Monoclinic Ag4Zn2TiGeS8 from first principles

Ag4Zn2TiGeS8 was derived from Ag2ZnGeSe4 (I-4; itself a constructed crystal) by replacing 50% of the Ge by Ti in an ordered pattern, then replacing Se by S.

Method
r2SCAN: meta-GGA DFT (VASP), gave the structure
HSE06: hybrid DFT (VASP), at the r2SCAN geometry
PBEsol: plane-wave DFT (GPAW), relaxed for itself

Computing times, on virtual CPUs of a shared AMD EPYC server
Method | k-points | One run
r2SCAN (VASP) | 4×4×3 | not given
r2SCAN (GPAW) | 4×4×3 | 22 min on 8 CPUs
PBEsol (GPAW) | 4×4×3 | 2.6 min on 6 CPUs
mBJ (VASP) | 4×4×3 | not given
LC-ωPBE (VASP) | 2×2×2 | not given
HSE06 (VASP) | 2×2×2 | not given
One run is the wall time to compute the 16-atom cell from scratch, at fixed geometry with those k-points, plus any analysis of its bands, orbitals and charges, which differs between methods.

The formation energy's elemental references include the S8 molecule.

Structure
Monoclinic, C2 (No. 5), with a = 8.095 Å, b = 10.533 Å, c = 8.105 Å, β = 90.0°
Zn 4c (0.248, 0.2499, 0.740)
Ti 2a (0, 0.9978, 0)
Ge 2b (0, 0.5015, 1/2)
S 4c (0.226, 0.3792, 0.508), 4c (0.231, 0.8752, 0.024), 4c (0.013, 0.6242, 0.275), 4c (0.018, 0.1211, 0.770)
Ag 4c (0.244, 0.2504, 0.241), 2b (0, 0.0011, 1/2), 2a (0, 0.4996, 0)

Properties
Band gap (eV): r2SCAN gives 1.67, HSE06 gives 2.48, PBEsol gives 1.23
Formation energy (eV/atom): r2SCAN gives −0.664, PBEsol gives −0.543
Volume per atom (Å³): r2SCAN gives 21.60, PBEsol gives 20.96
Harmonic-mean electron mass (m_e): PBEsol gives 0.279
Harmonic-mean hole mass (m_e): r2SCAN gives 1.25, PBEsol gives 1.21

In r2SCAN the gap is indirect; the valence edge is mainly S p and Ag d; the conduction edge is mainly Ti d. LC-ωPBE typically makes a semiconductor's gap 4.5 eV too wide. The hybrid LC-ωPBE in the program VASP disagrees on the band gap, giving 7.40 eV.

Stability
At 0 K, the machine-learned potential SevenNet-0 finds no imaginary vibration in a supercell of 64 atoms.